Relaxed structures from a DFT study of these cases:
- RuO4 adsorbed on a full inhibitor layer of 1,3-dimethylimidazol-2-ylidene (bound by IMe + H* → C5H9N2*; 0.7 per nm²) on amorphous SiO2 with 4.1 OH per nm²
- the reaction [C5H8N2]H* + RuO4 → [C5H8N2]ORuO2(OH)* at a full inhibitor layer of 1,3-dimethylimidazol-2-ylidene (bound by IMe + H* → C5H9N2*; 0.7 per nm²) on amorphous SiO2 with 4.1 OH per nm²
- the reaction O-H* + RuO4 → O-RuO3(OH)* at a full inhibitor layer of 1,3-dimethylimidazol-2-ylidene (bound by IMe + H* → C5H9N2*; 0.7 per nm²) on amorphous SiO2 with 4.1 OH per nm²

They can include metastable forms and reference structures, such as a clean host or a free molecule. Learned potentials proposed many of the starting structures, and made any amorphous part.

A slab (C5H20N2O64RuSi29), relaxed in r2SCAN+rVV10 with the first 34 atoms held:
121
Lattice="12.0481 0 0 -0.1842 12.0409 0 0 0 27.5" pbc="T T F"
H 6.495 8.504 6
H 1.397 2.37 6.221
H 5.891 4.253 6.189
H 11.44 11.547 6.235
O 0.269 11.591 6.618
O 0.771 2.226 6.933
O 8.161 3.645 7.092
H 10.633 4.226 7.212
Si 6.606 3.958 7.436
Si 6.571 8.685 7.449
Si 0.771 0.764 7.654
O 7.192 10.182 7.743
H 2.94 4.14 7.884
Si 9.444 3.98 8.027
O 5.941 2.668 8.148
O 7.549 7.546 8.092
O 5.076 8.57 8.086
O 2.237 0.405 8.21
O 6.488 5.182 8.481
O 9.145 0.083 8.704
O 11.695 0.874 8.784
O 9.067 5.368 8.81
O 3.884 10.753 8.875
O 9.703 2.679 8.951
Si 7.654 6.183 8.968
Si 7.948 10.878 9
Si 3.326 0.06 9.347
Si 10.2 1.178 9.301
Si 4.285 9.267 9.312
O 8.806 9.659 9.647
O 2.968 8.441 9.835
O 6.863 11.426 10.101
O 5.329 9.28 10.562
O 2.308 11.819 10.685
Si 3.013 4.292 9.332
O 3.008 5.888 9.471
O 4.469 1.165 9.662
Si 5.366 2.514 9.665
O 4.383 3.745 9.991
O 1.807 3.585 10.159
O 7.314 6.423 10.532
Si 2.846 7.023 10.577
O 6.54 2.626 10.785
O 10.364 1.1 10.9
Si 9.189 9.468 11.218
O 1.403 6.796 11.284
O 10.675 9.997 11.504
O 11.735 3.277 11.571
O 4.128 7.033 11.589
Si 1.3 3.315 11.676
O 9.001 7.953 11.709
Si 7.112 11.496 11.707
O 9.05 3.182 11.782
Si 10.455 2.359 11.925
Si 4.974 8.4 11.911
O 7.985 0.865 12.004
Si 7.614 2.434 11.989
Si 7.664 7.066 11.969
Si 2.005 0.286 12.135
O 8.169 10.354 12.106
O 1.96 1.921 12.236
O 0.331 11.791 12.362
O 6.41 7.981 12.496
O 1.708 4.582 12.643
Si 1.164 6.127 12.748
O 5.873 11.359 12.742
Si 11.431 10.574 12.807
O 3.994 9.264 12.861
O 7.941 6.009 13.145
O 11.711 6.162 13.347
O 0.26 9.323 13.338
O 2.755 11.628 13.271
O 10.726 1.808 13.41
O 7.08 2.749 13.476
O 1.977 7.166 13.723
O 10.398 11.217 13.897
Si 3.373 10.281 13.951
H 4.384 5.518 14.087
Si 1.17 8.453 14.362
Si 5.949 11.326 14.396
Si 10.28 0.682 14.481
H 8.008 10.472 14.638
Si 8.275 6.353 14.726
O 9.69 7.183 14.721
O 8.71 0.921 14.76
Si 7.394 1.904 14.871
H 5.603 4.497 14.9
Si 11.181 6.593 14.859
O 2.292 9.495 14.881
O 7.099 10.298 14.906
O 4.552 10.733 14.943
O 6.195 0.79 14.96
C 4.689 5.071 15.033
H 7.042 8.203 15.163
O 7.099 7.26 15.368
O 0.152 7.763 15.414
H 4.662 2.267 15.462
N 3.643 4.166 15.5
C 3.771 2.847 15.642
O 8.55 5.03 15.566
H 1.549 0.576 15.774
O 11.146 0.827 15.84
H 7.981 4.187 15.758
H 2.03 5.546 15.826
H 4.86 5.85 15.773
C 2.361 4.524 15.851
O 11.262 5.332 15.864
H 10.381 4.932 16.007
N 2.607 2.354 16.072
O 7.377 2.914 16.072
H 3.276 0.392 16.211
C 1.708 3.386 16.205
C 2.362 0.953 16.39
H 10.754 1.443 16.483
H 0.691 3.236 16.525
O 9.714 2.715 17.32
H 2.08 0.867 17.437
O 7.48 1.031 17.916
Ru 8.316 2.453 18.272
O 7.337 3.805 18.493
O 8.955 2.173 19.808

A slab (C5H20N2O64RuSi29), relaxed in r2SCAN+rVV10 with the first 34 atoms held:
121
Lattice="12.0481 0 0 -0.1842 12.0409 0 0 0 27.5" pbc="T T F"
H 6.495 8.504 6
H 1.397 2.37 6.221
H 5.891 4.253 6.189
H 11.44 11.547 6.235
O 0.269 11.591 6.618
O 0.771 2.226 6.933
O 8.161 3.645 7.092
H 10.633 4.226 7.212
Si 6.606 3.958 7.436
Si 6.571 8.685 7.449
Si 0.771 0.764 7.654
O 7.192 10.182 7.743
H 2.94 4.14 7.884
Si 9.444 3.98 8.027
O 5.941 2.668 8.148
O 7.549 7.546 8.092
O 5.076 8.57 8.086
O 2.237 0.405 8.21
O 6.488 5.182 8.481
O 9.145 0.083 8.704
O 11.695 0.874 8.784
O 9.067 5.368 8.81
O 3.884 10.753 8.875
O 9.703 2.679 8.951
Si 7.654 6.183 8.968
Si 7.948 10.878 9
Si 3.326 0.06 9.347
Si 10.2 1.178 9.301
Si 4.285 9.267 9.312
O 8.806 9.659 9.647
O 2.968 8.441 9.835
O 6.863 11.426 10.101
O 5.329 9.28 10.562
O 2.308 11.819 10.685
Si 3.024 4.298 9.329
O 3.036 5.894 9.452
O 4.469 1.163 9.661
Si 5.367 2.511 9.663
O 4.386 3.741 9.995
O 1.812 3.604 10.157
O 7.311 6.428 10.527
Si 2.86 7.017 10.568
O 6.542 2.613 10.781
O 10.364 1.106 10.901
Si 9.179 9.467 11.223
O 1.417 6.764 11.265
O 11.734 3.289 11.55
O 10.652 10.021 11.532
O 4.139 7.029 11.581
Si 1.298 3.319 11.667
O 9.003 7.95 11.707
Si 7.104 11.498 11.708
O 9.043 3.185 11.777
Si 10.454 2.375 11.914
Si 4.984 8.392 11.911
O 7.991 0.861 12.015
Si 7.613 2.43 11.986
Si 7.673 7.051 11.972
Si 2.001 0.282 12.134
O 8.147 10.344 12.111
O 1.956 1.921 12.222
O 0.322 11.803 12.37
O 6.42 7.973 12.502
O 1.709 4.568 12.658
Si 1.173 6.122 12.74
O 5.863 11.377 12.745
Si 11.412 10.601 12.831
O 4.009 9.251 12.87
O 7.95 5.973 13.12
O 2.762 11.608 13.244
O 11.717 6.155 13.325
O 10.734 1.841 13.404
O 0.236 9.35 13.368
O 7.055 2.751 13.464
O 1.974 7.188 13.694
Si 3.378 10.278 13.946
O 10.386 11.266 13.922
H 4.746 3.395 14.118
H 3.074 2.807 14.272
Si 1.152 8.45 14.356
Si 5.943 11.328 14.4
Si 10.267 0.736 14.482
H 7.986 10.402 14.541
Si 8.314 6.237 14.72
O 9.682 7.171 14.679
O 8.713 1.012 14.786
C 3.942 3.17 14.815
Si 11.168 6.571 14.836
Si 7.35 1.929 14.871
O 2.298 9.477 14.88
O 7.097 10.296 14.896
O 4.551 10.722 14.949
O 6.202 0.781 14.984
H 7.03 8.062 15.056
O 7.107 7.148 15.364
O 0.148 7.733 15.405
H 4.279 2.419 15.527
N 3.569 4.39 15.523
O 8.585 4.922 15.532
H 5.442 5.466 15.573
O 11.14 0.9 15.848
O 11.196 5.299 15.83
C 4.398 5.387 15.835
O 2.006 0.39 15.897
H 7.807 3.821 15.917
H 1.481 4.014 15.898
H 10.257 4.958 15.896
C 2.327 4.662 16.046
O 7.276 2.925 16.097
H 10.845 1.583 16.456
N 3.718 6.289 16.547
O 0.005 10.413 16.524
H 3.754 8.381 16.63
C 2.421 5.856 16.691
H 5.328 7.567 16.828
C 4.271 7.532 17.076
Ru 1.138 11.501 17.126
H 1.673 6.436 17.201
O 2.365 10.618 17.87
H 4.138 7.55 18.156
O 0.626 0.455 18.291

A slab (C5H20N2O64RuSi29), relaxed in r2SCAN+rVV10 with the first 34 atoms held:
121
Lattice="12.0481 0 0 -0.1842 12.0409 0 0 0 27.5" pbc="T T F"
H 6.495 8.504 6
H 1.397 2.37 6.221
H 5.891 4.253 6.189
H 11.44 11.547 6.235
O 0.269 11.591 6.618
O 0.771 2.226 6.933
O 8.161 3.645 7.092
H 10.633 4.226 7.212
Si 6.606 3.958 7.436
Si 6.571 8.685 7.449
Si 0.771 0.764 7.654
O 7.192 10.182 7.743
H 2.94 4.14 7.884
Si 9.444 3.98 8.027
O 5.941 2.668 8.148
O 7.549 7.546 8.092
O 5.076 8.57 8.086
O 2.237 0.405 8.21
O 6.488 5.182 8.481
O 9.145 0.083 8.704
O 11.695 0.874 8.784
O 9.067 5.368 8.81
O 3.884 10.753 8.875
O 9.703 2.679 8.951
Si 7.654 6.183 8.968
Si 7.948 10.878 9
Si 3.326 0.06 9.347
Si 10.2 1.178 9.301
Si 4.285 9.267 9.312
O 8.806 9.659 9.647
O 2.968 8.441 9.835
O 6.863 11.426 10.101
O 5.329 9.28 10.562
O 2.308 11.819 10.685
Si 3.017 4.297 9.33
O 3.03 5.893 9.457
O 4.47 1.163 9.66
Si 5.366 2.512 9.666
O 4.38 3.74 9.993
O 1.802 3.611 10.16
O 7.311 6.43 10.528
Si 2.855 7.02 10.569
O 6.534 2.622 10.794
O 10.352 1.096 10.901
Si 9.187 9.469 11.219
O 1.407 6.784 11.261
O 10.669 10.005 11.504
O 11.725 3.273 11.557
O 4.13 7.03 11.586
Si 1.289 3.318 11.669
O 8.998 7.955 11.714
Si 7.106 11.492 11.706
O 9.04 3.178 11.785
Si 10.447 2.357 11.924
Si 4.971 8.399 11.912
O 7.973 0.861 12.021
Si 7.605 2.431 12.001
Si 7.662 7.065 11.968
Si 2.001 0.291 12.133
O 8.165 10.353 12.108
O 1.958 1.928 12.22
O 0.32 11.809 12.347
O 6.408 7.978 12.502
O 1.676 4.582 12.654
Si 1.147 6.138 12.729
O 5.861 11.343 12.731
Si 11.43 10.588 12.802
O 3.983 9.26 12.856
O 7.945 5.99 13.124
O 11.686 6.192 13.305
O 0.268 9.342 13.325
O 2.74 11.622 13.27
O 10.724 1.815 13.41
O 7.08 2.746 13.493
O 1.956 7.17 13.71
Si 3.36 10.276 13.948
O 10.4 11.226 13.899
H 4.119 4.783 14.053
Si 1.156 8.457 14.354
Si 5.943 11.298 14.383
Si 10.286 0.689 14.487
H 7.981 10.379 14.549
Si 8.275 6.278 14.713
O 9.671 7.138 14.74
O 8.721 0.936 14.781
Si 11.18 6.584 14.837
Si 7.38 1.882 14.874
O 2.285 9.487 14.885
O 7.086 10.261 14.887
O 4.544 10.717 14.939
O 6.202 0.755 14.958
H 1.48 3.717 15.143
C 4.068 4.881 15.137
H 6.967 8.059 15.18
H 3.404 5.703 15.394
O 7.075 7.124 15.396
O 0.12 7.776 15.393
O 8.595 4.934 15.509
H 5.061 5.073 15.536
C 2.268 3.163 15.623
N 3.556 3.644 15.718
H 7.996 4.139 15.748
O 11.166 0.839 15.838
O 11.329 5.295 15.798
H 10.473 4.853 15.95
O 7.339 2.867 16.106
C 2.249 1.957 16.25
H 1.441 1.258 16.39
C 4.3 2.761 16.387
H 10.802 1.477 16.471
H 5.366 2.857 16.574
N 3.525 1.728 16.717
H 3.361 11.713 17.057
O 9.651 2.69 17.375
H 5.048 0.522 17.453
C 3.963 0.576 17.494
O 7.439 0.95 17.914
Ru 8.249 2.387 18.297
H 3.633 0.682 18.527
O 7.234 3.714 18.528
O 8.866 2.095 19.839

A slab (C5H20N2O60Si29), relaxed in r2SCAN+rVV10 with the first 34 atoms held:
116
Lattice="12.0481 0 0 -0.1842 12.0409 0 0 0 25" pbc="T T F"
H 6.495 8.504 6
H 1.397 2.37 6.221
H 5.891 4.253 6.189
H 11.44 11.547 6.235
O 0.269 11.591 6.618
O 0.771 2.226 6.933
O 8.161 3.645 7.092
H 10.633 4.226 7.212
Si 6.606 3.958 7.436
Si 6.571 8.685 7.449
Si 0.771 0.764 7.654
O 7.192 10.182 7.744
H 2.94 4.14 7.884
Si 9.444 3.98 8.027
O 5.941 2.668 8.148
O 7.549 7.546 8.092
O 5.076 8.57 8.086
O 2.237 0.405 8.21
O 6.488 5.182 8.481
O 9.145 0.083 8.704
O 11.695 0.874 8.784
O 9.067 5.368 8.81
O 3.884 10.753 8.875
O 9.703 2.679 8.951
Si 7.654 6.183 8.968
Si 7.948 10.878 9.001
Si 3.326 0.06 9.347
Si 10.2 1.178 9.301
Si 4.285 9.267 9.312
O 8.806 9.659 9.647
O 2.968 8.441 9.835
O 6.863 11.426 10.101
O 5.329 9.28 10.562
O 2.308 11.819 10.685
Si 3.019 4.291 9.332
O 3.02 5.886 9.466
O 4.47 1.163 9.662
Si 5.368 2.511 9.664
O 4.387 3.743 9.994
O 1.813 3.578 10.153
O 7.309 6.426 10.528
Si 2.848 7.021 10.572
O 6.547 2.616 10.78
O 10.368 1.104 10.9
Si 9.179 9.459 11.221
O 1.4 6.789 11.265
O 10.659 10.002 11.51
O 11.739 3.281 11.564
O 4.127 7.033 11.587
Si 1.305 3.313 11.671
O 8.996 7.946 11.71
Si 7.109 11.498 11.706
O 9.052 3.179 11.79
Si 10.461 2.363 11.925
Si 4.979 8.397 11.912
O 7.998 0.86 12.006
Si 7.618 2.428 11.985
Si 7.665 7.047 11.978
Si 1.999 0.281 12.134
O 8.152 10.343 12.111
O 1.958 1.918 12.237
O 0.323 11.79 12.358
O 6.411 7.973 12.5
O 1.719 4.582 12.63
Si 1.16 6.125 12.732
O 5.867 11.384 12.742
Si 11.418 10.579 12.81
O 4.002 9.265 12.863
O 7.932 5.971 13.128
O 11.711 6.151 13.325
O 2.746 11.62 13.269
O 10.744 1.812 13.409
O 0.24 9.331 13.352
O 7.055 2.737 13.465
O 1.972 7.176 13.696
H 4.338 5.643 13.787
O 10.383 11.234 13.895
Si 3.367 10.273 13.953
H 5.594 4.539 14.402
Si 1.154 8.444 14.358
Si 5.944 11.33 14.394
Si 10.27 0.698 14.476
H 7.97 10.372 14.482
C 4.737 5.151 14.673
Si 8.301 6.241 14.733
O 9.677 7.168 14.677
O 8.714 0.973 14.774
Si 11.161 6.568 14.84
Si 7.374 1.919 14.87
O 2.285 9.482 14.877
O 7.099 10.306 14.89
O 4.542 10.745 14.943
O 6.198 0.788 14.985
H 4.627 2.344 15.071
N 3.709 4.285 15.246
H 7.074 8.089 15.183
C 3.791 2.961 15.354
H 5.048 5.893 15.405
O 7.116 7.149 15.39
O 0.147 7.731 15.403
O 8.592 4.905 15.509
H 1.59 0.735 15.642
O 11.138 0.836 15.844
C 2.497 4.692 15.75
O 11.185 5.293 15.825
H 2.208 5.728 15.771
N 2.666 2.51 15.913
H 7.837 3.837 15.895
H 10.245 4.949 15.878
H 3.318 0.548 16.074
O 7.312 2.915 16.089
C 2.408 1.117 16.249
C 1.837 3.579 16.163
H 10.716 1.333 16.548
H 0.853 3.474 16.586
H 2.134 1.049 17.3

A slab (C5H20N2O60Si29), relaxed in r2SCAN+rVV10 with the first 34 atoms held:
116
Lattice="12.0481 0 0 -0.1842 12.0409 0 0 0 25" pbc="T T F"
H 6.495 8.504 6
H 1.397 2.37 6.221
H 5.891 4.253 6.189
H 11.44 11.547 6.235
O 0.269 11.591 6.618
O 0.771 2.226 6.933
O 8.161 3.645 7.092
H 10.633 4.226 7.212
Si 6.606 3.958 7.436
Si 6.571 8.685 7.449
Si 0.771 0.764 7.654
O 7.192 10.182 7.744
H 2.94 4.14 7.884
Si 9.444 3.98 8.027
O 5.941 2.668 8.148
O 7.549 7.546 8.092
O 5.076 8.57 8.086
O 2.237 0.405 8.21
O 6.488 5.182 8.481
O 9.145 0.083 8.704
O 11.695 0.874 8.784
O 9.067 5.368 8.81
O 3.884 10.753 8.875
O 9.703 2.679 8.951
Si 7.654 6.183 8.968
Si 7.948 10.878 9.001
Si 3.326 0.06 9.347
Si 10.2 1.178 9.301
Si 4.285 9.267 9.312
O 8.806 9.659 9.647
O 2.968 8.441 9.835
O 6.863 11.426 10.101
O 5.329 9.28 10.562
O 2.308 11.819 10.685
Si 3.027 4.3 9.329
O 3.047 5.896 9.456
O 4.47 1.162 9.661
Si 5.369 2.509 9.664
O 4.387 3.738 9.995
O 1.812 3.611 10.156
O 7.307 6.429 10.527
Si 2.86 7.019 10.571
O 6.543 2.608 10.785
O 10.365 1.102 10.9
Si 9.181 9.463 11.22
O 1.415 6.763 11.263
O 11.733 3.287 11.545
O 10.66 10.006 11.51
O 4.134 7.036 11.589
Si 1.296 3.323 11.665
O 8.999 7.947 11.706
Si 7.109 11.497 11.707
O 9.048 3.182 11.773
Si 10.457 2.369 11.916
Si 4.979 8.401 11.915
O 7.998 0.858 12.015
Si 7.62 2.427 11.988
Si 7.666 7.053 11.973
Si 1.997 0.286 12.132
O 8.152 10.342 12.109
O 1.955 1.925 12.218
O 0.318 11.805 12.351
O 6.415 7.978 12.503
O 1.703 4.571 12.659
Si 1.171 6.126 12.741
O 5.866 11.379 12.741
Si 11.414 10.595 12.808
O 4.001 9.271 12.862
O 7.942 5.978 13.124
O 11.716 6.166 13.329
O 0.251 9.353 13.344
O 2.745 11.629 13.268
O 10.742 1.832 13.402
O 7.073 2.746 13.47
O 1.974 7.189 13.693
O 10.371 11.246 13.886
Si 3.372 10.289 13.952
H 4.777 3.437 14.068
H 3.113 2.833 14.23
Si 1.159 8.46 14.346
Si 5.952 11.326 14.395
Si 10.29 0.715 14.48
H 7.987 10.384 14.511
Si 8.313 6.253 14.722
O 9.679 7.189 14.671
O 8.74 1.01 14.801
C 3.98 3.201 14.77
Si 11.166 6.595 14.836
Si 7.376 1.923 14.876
O 2.298 9.482 14.879
O 7.102 10.285 14.882
O 4.555 10.729 14.944
O 6.226 0.775 14.987
H 7.044 8.091 15.064
O 7.11 7.173 15.362
O 0.141 7.767 15.398
H 4.334 2.453 15.477
N 3.6 4.414 15.484
O 8.582 4.943 15.54
H 5.471 5.491 15.546
O 11.206 0.81 15.811
O 11.196 5.331 15.838
C 4.427 5.411 15.802
H 7.812 3.823 15.921
H 1.515 4.028 15.864
H 10.259 4.985 15.905
C 2.358 4.68 16.011
O 7.289 2.924 16.097
H 10.989 1.503 16.439
N 3.745 6.308 16.517
H 3.798 8.397 16.558
C 2.449 5.87 16.661
H 5.359 7.574 16.815
C 4.295 7.555 17.038
H 1.7 6.443 17.177
H 4.136 7.593 18.113

A slab (C5H20N2O64RuSi29), relaxed in r2SCAN+rVV10 with the first 34 atoms held:
121
Lattice="12.0481 0 0 -0.1842 12.0409 0 0 0 27.5" pbc="T T F"
H 6.495 8.504 6
H 1.397 2.37 6.221
H 5.891 4.253 6.189
H 11.44 11.547 6.235
O 0.269 11.591 6.618
O 0.771 2.226 6.933
O 8.161 3.645 7.092
H 10.633 4.226 7.212
Si 6.606 3.958 7.436
Si 6.571 8.685 7.449
Si 0.771 0.764 7.654
O 7.192 10.182 7.743
H 2.94 4.14 7.884
Si 9.444 3.98 8.027
O 5.941 2.668 8.148
O 7.549 7.546 8.092
O 5.076 8.57 8.086
O 2.237 0.405 8.21
O 6.488 5.182 8.481
O 9.145 0.083 8.704
O 11.695 0.874 8.784
O 9.067 5.368 8.81
O 3.884 10.753 8.875
O 9.703 2.679 8.951
Si 7.654 6.183 8.968
Si 7.948 10.878 9
Si 3.326 0.06 9.347
Si 10.2 1.178 9.301
Si 4.285 9.267 9.312
O 8.806 9.659 9.647
O 2.968 8.441 9.835
O 6.863 11.426 10.101
O 5.329 9.28 10.562
O 2.308 11.819 10.685
Si 3.018 4.293 9.328
O 3.03 5.89 9.452
O 4.468 1.163 9.66
Si 5.363 2.512 9.663
O 4.382 3.742 9.993
O 1.809 3.589 10.152
O 7.313 6.422 10.531
Si 2.856 7.016 10.563
O 6.533 2.618 10.785
O 10.366 1.109 10.9
Si 9.176 9.471 11.227
O 1.408 6.77 11.251
O 11.738 3.288 11.559
O 4.131 7.029 11.581
O 10.65 10.016 11.55
O 9.037 3.201 11.747
Si 1.305 3.309 11.668
O 8.996 7.953 11.706
Si 7.103 11.506 11.709
Si 10.444 2.388 11.897
Si 4.978 8.392 11.907
O 7.995 0.87 12.003
Si 7.613 2.438 11.981
Si 7.666 7.056 11.973
Si 1.998 0.277 12.135
O 8.143 10.35 12.111
O 1.96 1.914 12.226
O 0.312 11.811 12.366
O 6.412 7.976 12.498
O 1.72 4.57 12.637
Si 1.173 6.116 12.721
O 5.862 11.401 12.748
Si 11.418 10.599 12.844
O 4.01 9.261 12.861
O 7.933 5.997 13.143
O 11.72 6.143 13.308
O 2.734 11.596 13.265
O 10.683 1.86 13.398
O 0.253 9.354 13.379
O 7.085 2.76 13.469
O 1.976 7.171 13.679
O 10.378 11.27 13.929
Si 3.373 10.266 13.953
H 3.551 3.764 14.071
H 5.201 4.417 14.261
Si 1.166 8.432 14.354
Si 5.927 11.365 14.403
Si 10.235 0.745 14.472
Si 8.314 6.318 14.731
O 9.708 7.204 14.652
H 7.994 10.533 14.652
O 8.676 0.946 14.78
C 4.318 4.056 14.784
Si 11.173 6.562 14.816
Si 7.352 1.934 14.876
O 2.332 9.425 14.887
O 7.086 10.34 14.911
O 4.546 10.73 14.947
O 6.171 0.819 14.988
H 7.155 8.25 15.036
H 11.836 2.96 15.342
O 7.17 7.331 15.341
O 0.732 2.742 15.422
H 4.59 3.209 15.411
O 0.154 7.719 15.399
O 0.735 11.513 15.483
O 8.531 5.027 15.591
N 3.796 5.132 15.621
H 5.466 6.514 15.633
O 11.057 1.063 15.838
O 11.144 5.265 15.779
H 7.811 3.841 15.936
H 10.176 5.003 15.891
C 4.465 6.234 15.95
O 2.555 1.429 16.024
O 7.337 2.924 16.104
H 1.844 4.365 16.089
Ru 0.928 0.998 16.207
C 2.567 5.149 16.24
N 3.699 6.959 16.769
C 2.508 6.299 16.964
H 5.06 8.514 16.958
H 3.361 8.987 17.133
C 4.098 8.224 17.371
H 1.714 6.709 17.562
O 0.709 0.898 17.863
H 4.184 8.101 18.45

A slab (C5H20N2O64RuSi29), relaxed in r2SCAN+rVV10 with the first 34 atoms held:
121
Lattice="12.0481 0 0 -0.1842 12.0409 0 0 0 27.5" pbc="T T F"
H 6.495 8.504 6
H 1.397 2.37 6.221
H 5.891 4.253 6.189
H 11.44 11.547 6.235
O 0.269 11.591 6.618
O 0.771 2.226 6.933
O 8.161 3.645 7.092
H 10.633 4.226 7.212
Si 6.606 3.958 7.436
Si 6.571 8.685 7.449
Si 0.771 0.764 7.654
O 7.192 10.182 7.743
H 2.94 4.14 7.884
Si 9.444 3.98 8.027
O 5.941 2.668 8.148
O 7.549 7.546 8.092
O 5.076 8.57 8.086
O 2.237 0.405 8.21
O 6.488 5.182 8.481
O 9.145 0.083 8.704
O 11.695 0.874 8.784
O 9.067 5.368 8.81
O 3.884 10.753 8.875
O 9.703 2.679 8.951
Si 7.654 6.183 8.968
Si 7.948 10.878 9
Si 3.326 0.06 9.347
Si 10.2 1.178 9.301
Si 4.285 9.267 9.312
O 8.806 9.659 9.647
O 2.968 8.441 9.835
O 6.863 11.426 10.101
O 5.329 9.28 10.562
O 2.308 11.819 10.685
Si 3.02 4.295 9.328
O 3.039 5.892 9.448
O 4.468 1.163 9.66
Si 5.364 2.512 9.662
O 4.382 3.741 9.994
O 1.808 3.597 10.154
O 7.312 6.425 10.529
Si 2.86 7.016 10.562
O 6.538 2.62 10.778
O 10.366 1.109 10.901
O 1.413 6.764 11.249
Si 9.178 9.471 11.226
O 10.654 10.012 11.546
O 11.739 3.286 11.562
O 4.135 7.029 11.58
Si 1.306 3.311 11.669
O 8.997 7.954 11.707
Si 7.104 11.507 11.708
O 9.039 3.199 11.756
Si 10.446 2.386 11.902
Si 4.98 8.393 11.908
O 7.995 0.872 12
Si 7.612 2.44 11.979
Si 7.669 7.054 11.973
Si 1.996 0.277 12.135
O 8.145 10.352 12.111
O 1.962 1.915 12.221
O 0.31 11.81 12.373
O 6.414 7.975 12.5
O 1.72 4.568 12.644
Si 1.177 6.115 12.722
O 5.862 11.399 12.745
Si 11.415 10.597 12.844
O 4.009 9.264 12.858
O 7.944 5.99 13.134
O 11.722 6.147 13.304
O 2.728 11.597 13.271
O 10.691 1.857 13.404
O 0.252 9.355 13.384
O 7.066 2.762 13.46
O 1.978 7.173 13.677
O 10.366 11.266 13.919
Si 3.372 10.266 13.952
H 4.766 4.007 14.07
H 3.163 3.3 14.405
Si 1.167 8.431 14.357
Si 5.926 11.361 14.4
Si 10.219 0.739 14.468
H 7.987 10.5 14.616
Si 8.324 6.291 14.726
O 9.711 7.188 14.661
O 8.66 0.957 14.761
C 4.063 3.715 14.847
Si 11.181 6.555 14.817
Si 7.333 1.938 14.867
O 2.334 9.423 14.888
O 7.083 10.335 14.907
O 4.545 10.728 14.946
O 6.159 0.817 14.982
H 7.117 8.186 15.016
H 11.93 2.818 15.282
O 7.164 7.278 15.345
O 0.811 2.581 15.444
O 0.158 7.714 15.402
H 4.528 2.981 15.504
H 5.514 6.072 15.525
N 3.695 4.897 15.622
O 8.553 4.992 15.571
O 0.634 11.376 15.629
O 11.174 5.252 15.772
O 11.016 1.036 15.851
H 7.807 3.836 15.927
H 10.215 4.969 15.882
C 4.505 5.923 15.88
O 7.307 2.929 16.094
H 1.682 4.402 16.181
Ru 0.858 0.871 16.327
O 2.514 1.217 16.262
C 2.497 5.1 16.268
N 3.859 6.777 16.677
H 3.841 8.862 16.826
C 2.601 6.283 16.93
H 5.449 8.096 16.86
C 4.419 8.019 17.198
H 1.884 6.818 17.526
O 0.518 0.83 17.965
H 4.39 7.993 18.286

A slab (C5H20N2O60Si29), relaxed in r2SCAN+rVV10 with the first 34 atoms held:
116
Lattice="12.0481 0 0 -0.1842 12.0409 0 0 0 25" pbc="T T F"
H 6.495 8.504 6
H 1.397 2.37 6.221
H 5.891 4.253 6.189
H 11.44 11.547 6.235
O 0.269 11.591 6.618
O 0.771 2.226 6.933
O 8.161 3.645 7.092
H 10.633 4.226 7.212
Si 6.606 3.958 7.436
Si 6.571 8.685 7.449
Si 0.771 0.764 7.654
O 7.192 10.182 7.744
H 2.94 4.14 7.884
Si 9.444 3.98 8.027
O 5.941 2.668 8.148
O 7.549 7.546 8.092
O 5.076 8.57 8.086
O 2.237 0.405 8.21
O 6.488 5.182 8.481
O 9.145 0.083 8.704
O 11.695 0.874 8.784
O 9.067 5.368 8.81
O 3.884 10.753 8.875
O 9.703 2.679 8.951
Si 7.654 6.183 8.968
Si 7.948 10.878 9.001
Si 3.326 0.06 9.347
Si 10.2 1.178 9.301
Si 4.285 9.267 9.312
O 8.806 9.659 9.647
O 2.968 8.441 9.835
O 6.863 11.426 10.101
O 5.329 9.28 10.562
O 2.308 11.819 10.685
Si 3.027 4.3 9.329
O 3.047 5.896 9.456
O 4.47 1.162 9.661
Si 5.369 2.509 9.664
O 4.387 3.738 9.995
O 1.812 3.611 10.156
O 7.307 6.429 10.527
Si 2.86 7.019 10.571
O 6.543 2.609 10.785
O 10.366 1.102 10.9
Si 9.181 9.463 11.22
O 1.415 6.763 11.263
O 11.733 3.288 11.545
O 10.66 10.006 11.51
O 4.134 7.036 11.589
Si 1.296 3.323 11.665
O 8.999 7.947 11.706
Si 7.109 11.497 11.707
O 9.048 3.182 11.773
Si 10.457 2.369 11.916
Si 4.979 8.401 11.915
O 7.999 0.858 12.014
Si 7.62 2.427 11.988
Si 7.666 7.053 11.973
Si 1.997 0.286 12.132
O 8.152 10.342 12.109
O 1.955 1.925 12.218
O 0.318 11.805 12.351
O 6.415 7.978 12.503
O 1.703 4.571 12.659
Si 1.171 6.126 12.741
O 5.867 11.379 12.742
Si 11.414 10.595 12.808
O 4.001 9.271 12.862
O 7.942 5.978 13.124
O 11.717 6.166 13.329
O 0.25 9.352 13.344
O 2.746 11.629 13.268
O 10.742 1.832 13.402
O 7.074 2.746 13.469
O 1.975 7.19 13.693
O 10.371 11.246 13.886
Si 3.372 10.289 13.952
H 4.773 3.441 14.059
H 3.113 2.83 14.232
Si 1.159 8.46 14.346
Si 5.952 11.327 14.396
Si 10.29 0.715 14.479
H 7.988 10.388 14.517
Si 8.312 6.254 14.722
O 9.679 7.189 14.672
O 8.74 1.01 14.8
C 3.982 3.203 14.766
Si 11.166 6.595 14.836
Si 7.377 1.924 14.876
O 2.297 9.483 14.879
O 7.102 10.286 14.883
O 4.556 10.729 14.944
O 6.226 0.776 14.987
H 7.044 8.093 15.064
O 7.11 7.175 15.362
O 0.141 7.767 15.398
H 4.343 2.457 15.471
N 3.601 4.415 15.481
O 8.581 4.944 15.541
H 5.471 5.494 15.543
O 11.206 0.811 15.811
O 11.196 5.331 15.839
C 4.427 5.413 15.8
H 7.813 3.825 15.92
H 1.516 4.026 15.861
H 10.26 4.986 15.907
C 2.359 4.679 16.009
O 7.291 2.925 16.097
H 10.989 1.504 16.438
N 3.744 6.308 16.516
H 3.795 8.397 16.559
C 2.449 5.869 16.66
H 5.357 7.576 16.814
C 4.293 7.556 17.037
H 1.699 6.441 17.176
H 4.135 7.592 18.113
